Relaxed point defects in LaLuSSe2 (P21/m)

Each is one defect in a periodic cell, named by the atoms that it adds and removes. Nearby atoms may have rearranged, and its site needn't be the most stable one. Unless it was free, the lattice is the bulk crystal's, which may come from another functional.

One S vacancy (La12Lu12S11Se24, charge +2), loosely relaxed in r2SCAN:
59
Lattice="0.7079 9.7818 -6.849 -0.7079 9.7818 6.849 10.9446 0 6.8577" pbc="T T T"
Se 1.029 10.398 -4.999
La 1.575 7.302 -3.816
Se 3.632 9.162 -2.492
S 1.662 12.227 -1.498
Se 7.413 9.284 -0.993
Lu 1.902 4.815 -0.404
Lu 1.896 9.829 -0.432
Lu 1.898 14.623 -0.432
La 4.98 7.35 -0.188
La 6.494 12.228 0.257
S 2.172 7.326 0.479
Lu 9.745 9.476 0.536
S 2.172 17.128 0.478
Se 4.277 4.265 1.001
Se 4.265 10.381 1.013
Se 4.265 14.073 1.013
S 10.009 7.229 1.578
Se 0.324 4.272 1.848
Se 0.377 10.38 1.855
Se 0.374 14.072 1.853
Se 8.045 10.457 2.418
Se 8.045 13.997 2.42
Se 8.036 4.24 2.461
S 5.897 7.322 2.534
S 5.895 17.134 2.536
La 2.571 2.442 3.001
La 0.865 7.368 3.031
La 2.601 12.226 2.999
Lu 5.477 4.871 3.404
Lu 5.487 9.758 3.432
Lu 5.488 14.697 3.431
La 10.147 12.228 3.829
La 8.37 7.258 3.92
La 8.37 17.188 3.921
S 5.077 2.447 4.345
S 5.147 12.228 4.266
Se 2.926 5.507 4.355
Se 2.932 9.179 4.378
Se 2.935 15.273 4.378
Se 10.489 5.339 5.028
Se 10.568 9.149 4.955
Se 10.569 15.304 4.96
S 0.926 12.226 5.317
Se 6.666 9.11 5.836
Se 6.661 15.344 5.838
Se 6.704 5.387 5.859
S 8.734 12.227 6.332
Lu 1.193 9.858 6.448
La 4.275 7.325 6.66
La 5.916 12.227 7.039
Lu 9.021 9.758 7.188
Lu 9.017 14.697 7.189
Lu 9.036 5.195 7.388
Se 3.57 10.406 7.847
S 9.299 7.444 8.426
Se 7.326 10.425 9.308
Lu 4.765 9.804 10.254
La 9.539 12.22 10.443
Se 9.783 9.327 11.876

One Se vacancy (La12Lu12S12Se23, charge +2), relaxed in r2SCAN:
59
Lattice="0.7079 9.7818 -6.849 -0.7079 9.7818 6.849 10.9446 0 6.8577" pbc="T T T"
Se 1.08 10.365 -4.99
La 1.498 7.288 -3.907
Lu 5.919 9.672 -3.347
Se 3.53 9.092 -2.468
S 1.674 12.21 -1.504
Se 7.413 9.172 -1.111
Lu 1.922 4.884 -0.38
Lu 1.941 9.853 -0.353
Lu 1.941 14.593 -0.413
La 4.984 7.31 -0.134
La 6.68 12.24 0.202
Lu 9.74 9.736 0.409
S 2.179 17.116 0.443
S 2.19 7.358 0.535
Se 4.286 4.297 1.006
Se 4.321 10.391 0.991
Se 4.308 14.076 0.978
S 9.92 7.291 1.461
Se 0.348 4.364 1.88
Se 0.335 10.387 1.869
Se 0.388 14.077 1.887
Se 7.999 3.963 2.476
Se 8.029 10.374 2.486
Se 8.03 14.056 2.516
S 6.034 17.205 2.474
S 5.883 7.299 2.579
La 2.532 2.505 2.963
La 0.793 7.364 3.025
La 2.586 12.235 2.976
Lu 5.484 4.835 3.445
Lu 5.482 9.761 3.427
Lu 5.457 14.762 3.364
La 10.132 12.23 3.826
La 8.38 7.332 3.862
La 8.399 16.953 4.048
S 5.145 12.265 4.153
S 5.084 2.377 4.294
Se 2.921 5.503 4.347
Se 2.922 9.186 4.358
Se 2.928 15.304 4.361
Se 10.617 9.175 4.921
Se 10.568 5.5 5.004
Se 10.569 15.192 5.034
S 1.051 12.257 5.403
Se 6.665 5.525 5.836
Se 6.653 9.23 5.938
Se 6.612 15.243 5.884
S 8.779 2.486 6.402
S 8.716 12.157 6.395
Lu 1.213 9.837 6.452
La 4.281 7.344 6.618
La 5.856 12.309 6.835
Lu 9.169 9.676 7.075
Lu 9.001 5.017 7.304
Lu 9.021 14.638 7.309
Se 3.61 10.418 7.872
S 9.151 7.437 8.44
La 9.566 12.343 10.837
Se 9.815 9.259 11.78

One La vacancy (La11Lu12S12Se24, charge -3), loosely relaxed in r2SCAN:
59
Lattice="0.7079 9.7818 -6.849 -0.7079 9.7818 6.849 10.9446 0 6.8577" pbc="T T T"
Se 1.059 10.333 -4.961
La 1.494 7.337 -3.833
Lu 6.025 9.866 -3.423
Se 3.632 8.992 -2.411
S 1.706 12.228 -1.393
Se 7.354 9.174 -1.017
Lu 1.936 9.858 -0.433
Lu 1.936 14.597 -0.432
Lu 1.936 4.787 -0.301
La 4.989 7.269 -0.201
La 6.663 12.231 0.127
Lu 9.753 9.722 0.443
S 2.187 7.324 0.526
S 2.185 17.135 0.525
Se 4.4 4.339 0.896
Se 4.299 10.415 0.998
Se 4.3 14.045 1
S 9.936 7.303 1.488
Se 0.353 4.346 1.881
Se 0.358 10.356 1.876
Se 0.357 14.103 1.875
Se 8.008 4.275 2.482
Se 8.048 10.421 2.506
Se 8.047 14.035 2.506
S 5.851 7.322 2.563
S 5.847 17.143 2.562
La 0.787 7.34 3.016
La 2.567 12.231 2.995
Lu 5.318 4.818 3.428
Lu 5.479 9.785 3.399
Lu 5.481 14.679 3.398
La 10.375 12.232 3.817
La 8.355 7.281 3.866
La 8.352 17.173 3.864
Se 2.882 9.243 4.333
S 5.099 12.232 4.308
Se 2.885 15.219 4.329
S 5.022 2.451 4.353
Se 2.923 5.683 4.439
Se 10.58 5.469 4.999
Se 10.573 9.176 4.988
Se 10.576 15.286 4.989
S 0.936 12.23 5.35
Se 6.644 5.506 5.833
Se 6.698 9.146 5.802
Se 6.697 15.311 5.805
S 8.749 12.231 6.293
S 8.772 2.448 6.358
La 4.277 7.406 6.649
Lu 1.223 9.89 6.551
La 5.965 12.229 7.056
Lu 9.025 9.759 7.242
Lu 9.026 14.703 7.241
Lu 9.042 4.956 7.291
Se 3.692 10.337 7.74
S 9.228 7.376 8.336
Se 7.3 10.403 9.334
La 9.412 12.23 10.688
Se 9.87 9.208 11.844

One Lu vacancy (La12Lu11S12Se24, charge -3), relaxed in r2SCAN:
59
Lattice="0.7079 9.7818 -6.849 -0.7079 9.7818 6.849 10.9446 0 6.8577" pbc="T T T"
Se 1.074 10.362 -4.982
La 1.541 7.362 -3.808
Se 3.571 9.141 -2.465
S 1.698 12.213 -1.493
Se 7.395 9.257 -0.959
Lu 1.954 4.837 -0.36
Lu 1.923 9.805 -0.418
Lu 1.892 14.619 -0.422
La 5.054 7.466 -0.328
La 6.677 12.188 0.088
Lu 9.705 9.702 0.412
S 2.136 17.112 0.481
S 2.243 7.326 0.558
Se 4.291 4.212 1.036
Se 4.298 10.42 1.005
Se 4.267 14.02 0.995
S 9.994 7.318 1.518
Se 0.411 4.284 1.893
Se 0.379 10.372 1.865
Se 0.352 14.073 1.855
Se 8.025 4.293 2.485
S 5.867 7.341 2.502
Se 8.056 10.387 2.548
Se 8.038 13.987 2.463
S 5.779 17.106 2.568
La 2.749 2.198 3.026
La 0.763 7.335 3.03
La 2.579 12.23 2.998
Lu 5.473 9.782 3.429
Lu 5.513 14.685 3.386
Lu 5.434 4.878 3.471
La 10.179 12.231 3.833
La 8.196 17.361 3.834
La 8.364 7.332 3.86
S 5.166 2.459 4.293
Se 2.892 9.174 4.315
Se 2.907 5.574 4.398
S 5.076 12.222 4.358
Se 2.923 15.27 4.372
Se 10.59 5.49 5.005
Se 10.562 9.189 4.996
Se 10.533 15.278 4.964
S 0.95 12.246 5.341
Se 6.653 15.351 5.823
Se 6.675 5.543 5.864
Se 6.646 9.142 5.854
S 8.7 12.238 6.304
S 8.807 2.451 6.378
Lu 1.239 9.862 6.448
La 4.267 7.374 6.774
La 5.889 12.094 7.19
Lu 8.992 14.728 7.217
Lu 9.05 4.943 7.282
Lu 9.02 9.757 7.279
Se 3.55 10.304 7.817
S 9.246 7.35 8.352
Se 7.373 10.417 9.328
La 9.404 12.2 10.669
Se 9.869 9.201 11.843

One interstitial S atom (La12Lu12S13Se24, charge -2), loosely relaxed in r2SCAN:
61
Lattice="0.7079 9.7818 -6.849 -0.7079 9.7818 6.849 10.9446 0 6.8577" pbc="T T T"
Se 1.066 10.326 -4.964
La 1.473 7.334 -3.854
Lu 6.14 9.818 -3.385
Se 3.536 9.185 -2.488
S 1.657 12.224 -1.475
Se 7.362 9.186 -0.998
Lu 1.825 4.853 -0.369
Lu 1.823 9.82 -0.369
Lu 1.937 14.622 -0.37
La 4.97 7.335 -0.346
La 6.702 12.249 0.116
Lu 9.732 9.749 0.365
S 2.261 7.337 0.545
S 2.25 17.118 0.496
Se 4.246 4.203 0.9
Se 4.244 10.467 0.902
Se 4.314 14.045 1.017
S 9.925 7.335 1.497
Se 0.351 4.25 1.888
Se 0.352 10.419 1.89
Se 0.356 14.128 1.883
Se 8.023 4.231 2.431
S 5.842 7.335 2.429
Se 8.024 10.439 2.434
Se 7.998 14.027 2.535
S 5.567 17.119 2.842
La 2.516 2.435 2.971
La 2.509 12.237 2.972
Lu 5.442 4.857 3.246
La 1.085 7.334 3.236
Lu 5.442 9.815 3.247
Lu 5.434 14.639 3.464
La 8.408 17.115 3.622
La 8.314 7.335 3.858
La 10.12 12.23 3.872
S 5 2.447 4.284
S 4.997 12.226 4.28
Se 3.007 5.435 4.434
Se 3.006 9.235 4.432
Se 2.83 15.266 4.36
Se 10.506 5.505 4.998
Se 10.507 9.167 4.994
Se 10.597 15.256 5.007
S 0.949 12.23 5.377
Se 6.606 5.264 5.604
Se 6.609 9.408 5.604
Se 6.653 15.267 5.853
S 8.793 2.509 6.406
S 8.791 12.163 6.405
Lu 1.231 9.832 6.479
La 4.526 7.336 6.756
La 5.993 12.203 6.961
Lu 9.023 14.704 7.213
Lu 8.87 5.23 7.328
Lu 8.873 9.444 7.326
S 7.25 7.337 7.672
Se 3.608 10.408 7.865
S 9.876 7.336 8.582
Se 7.29 10.424 9.384
La 9.413 12.224 10.721
Se 9.889 9.197 11.855

One interstitial Se atom (La12Lu12S12Se25, charge -2), loosely relaxed in r2SCAN:
61
Lattice="0.7079 9.7818 -6.849 -0.7079 9.7818 6.849 10.9446 0 6.8577" pbc="T T T"
Se 1.061 10.319 -4.966
La 1.465 7.334 -3.849
Lu 6.145 9.806 -3.396
Se 3.541 9.176 -2.484
S 1.66 12.22 -1.477
Se 7.365 9.177 -1.004
Lu 1.841 4.854 -0.37
Lu 1.836 9.819 -0.369
Lu 1.927 14.615 -0.375
La 4.98 7.336 -0.322
La 6.703 12.238 0.106
Lu 9.725 9.726 0.38
S 2.266 7.337 0.548
S 2.226 17.119 0.486
Se 4.249 4.205 0.9
Se 4.247 10.465 0.898
Se 4.306 14.047 1.008
S 9.894 7.335 1.552
Se 0.362 4.243 1.89
Se 0.361 10.425 1.895
Se 0.356 14.133 1.883
Se 8.022 4.223 2.428
Se 8.023 10.449 2.431
S 5.847 7.337 2.463
Se 8.004 14.02 2.543
S 5.578 17.119 2.804
La 2.513 2.414 2.966
La 2.512 12.255 2.968
Lu 5.448 4.844 3.249
La 1.077 7.334 3.237
Lu 5.447 9.829 3.249
Lu 5.438 14.65 3.453
La 8.42 17.115 3.64
La 10.118 12.228 3.875
La 8.29 7.335 3.954
S 4.984 2.43 4.275
S 4.984 12.244 4.274
Se 3.003 5.433 4.429
Se 3.001 9.237 4.428
Se 2.836 15.277 4.362
Se 10.515 5.498 5.004
Se 10.514 9.173 4.997
Se 10.592 15.258 5.008
S 0.951 12.235 5.373
Se 6.603 5.186 5.603
Se 6.604 9.487 5.603
Se 6.658 15.275 5.847
S 8.807 2.488 6.414
S 8.806 12.184 6.415
Lu 1.222 9.842 6.476
La 4.437 7.337 6.685
La 5.995 12.215 6.954
Lu 9.019 14.727 7.229
Lu 8.919 5.162 7.333
Lu 8.923 9.507 7.331
Se 7.237 7.336 7.588
Se 3.602 10.407 7.856
S 9.878 7.335 8.578
Se 7.297 10.43 9.39
La 9.411 12.226 10.72
Se 9.887 9.196 11.857

One interstitial La atom (La13Lu12S12Se24, charge +3), loosely relaxed in r2SCAN:
61
Lattice="0.7079 9.7818 -6.849 -0.7079 9.7818 6.849 10.9446 0 6.8577" pbc="T T T"
Se 1.107 10.388 -4.974
La 1.542 7.335 -3.909
Lu 6.18 9.889 -3.298
Se 3.603 9.179 -2.517
S 1.676 12.211 -1.518
Se 7.313 9.319 -0.811
Lu 1.951 4.853 -0.43
Lu 1.947 9.822 -0.429
Lu 1.911 14.549 -0.403
La 4.974 7.334 -0.316
La 6.63 12.324 0.22
S 2.098 17.119 0.351
S 2.233 7.338 0.512
Lu 9.764 9.859 0.5
Se 4.266 4.165 0.961
Se 4.266 10.505 0.959
Se 4.346 14.221 1.019
S 9.921 7.337 1.289
Se 0.386 4.302 1.847
Se 0.384 10.366 1.849
Se 0.395 14.065 1.87
Se 8.033 14.298 2.408
Se 8.04 4.144 2.544
S 5.853 7.337 2.48
Se 8.04 10.527 2.544
La 2.572 2.403 2.967
La 0.77 7.334 2.983
La 2.567 12.266 2.966
Lu 5.478 4.88 3.284
Lu 5.477 9.793 3.285
S 5.723 17.12 3.271
Lu 5.476 14.57 3.552
La 8.41 7.337 3.742
La 10.177 12.302 3.822
Se 2.851 5.443 4.238
Se 2.85 9.227 4.24
S 5.057 2.518 4.346
S 5.055 12.158 4.344
Se 2.898 15.273 4.328
La 8.332 17.11 4.679
Se 10.615 5.484 4.876
Se 10.616 9.187 4.875
Se 10.566 15.188 5.012
S 0.97 12.245 5.334
Se 6.659 5.526 5.743
Se 6.659 9.145 5.745
Se 6.599 15.134 6.04
La 3.937 7.335 6.156
S 8.703 2.459 6.276
S 8.703 12.214 6.274
Lu 1.201 9.907 6.446
Lu 9.207 4.841 7.11
Lu 9.207 9.833 7.108
La 5.923 12.131 7.069
Lu 9.052 14.599 7.345
Se 3.639 10.231 7.864
La 6.758 7.333 8.051
S 9.408 7.336 8.149
Se 7.327 10.149 9.259
La 9.471 12.15 10.674
Se 9.855 9.26 11.862

One interstitial Lu atom (La12Lu13S12Se24, charge +3), loosely relaxed in r2SCAN:
61
Lattice="0.7079 9.7818 -6.849 -0.7079 9.7818 6.849 10.9446 0 6.8577" pbc="T T T"
Se 1.066 10.398 -4.968
La 1.517 7.334 -3.855
Lu 6.171 9.828 -3.385
Se 3.635 9.149 -2.5
S 1.648 12.2 -1.515
Se 7.326 9.193 -0.947
Lu 1.963 4.851 -0.419
Lu 1.961 9.821 -0.419
Lu 1.875 14.534 -0.389
La 4.97 7.333 -0.203
La 6.624 12.257 0.215
S 1.99 17.116 0.39
S 2.197 7.336 0.514
Lu 9.725 9.78 0.47
Se 4.288 4.241 0.996
Se 4.287 10.429 0.993
Se 4.271 14.092 1.004
S 9.958 7.336 1.412
Se 0.416 4.31 1.882
Se 0.42 10.359 1.886
Se 0.359 14.054 1.882
Se 8.033 14.322 2.374
Se 8.012 4.18 2.519
S 5.888 7.337 2.521
Se 8.012 10.49 2.519
S 5.73 17.119 2.602
La 2.573 2.415 2.996
La 0.862 7.333 3.05
La 2.574 12.255 2.999
Lu 5.459 4.903 3.361
Lu 5.456 9.771 3.359
Lu 5.466 14.628 3.463
La 8.421 7.335 3.781
La 10.151 12.286 3.812
S 5.115 2.476 4.315
S 5.114 12.198 4.315
Se 2.929 15.302 4.347
La 8.392 17.115 4.341
Se 2.899 5.469 4.354
Se 2.897 9.199 4.354
Se 10.603 5.483 4.924
Se 10.602 9.187 4.921
Se 10.555 15.211 5
S 0.94 12.253 5.338
Se 6.665 5.543 5.843
Se 6.668 9.135 5.837
Se 6.619 15.258 5.903
S 8.704 2.43 6.294
S 8.702 12.244 6.294
La 3.893 7.334 6.508
Lu 1.168 9.917 6.462
La 5.915 12.197 7.063
Lu 9.224 4.799 7.155
Lu 9.23 9.877 7.154
Lu 9.02 14.673 7.321
Lu 6.981 7.346 7.839
Se 3.564 10.36 7.852
S 9.402 7.337 8.285
Se 7.324 10.129 9.22
La 9.445 12.168 10.661
Se 9.848 9.242 11.849
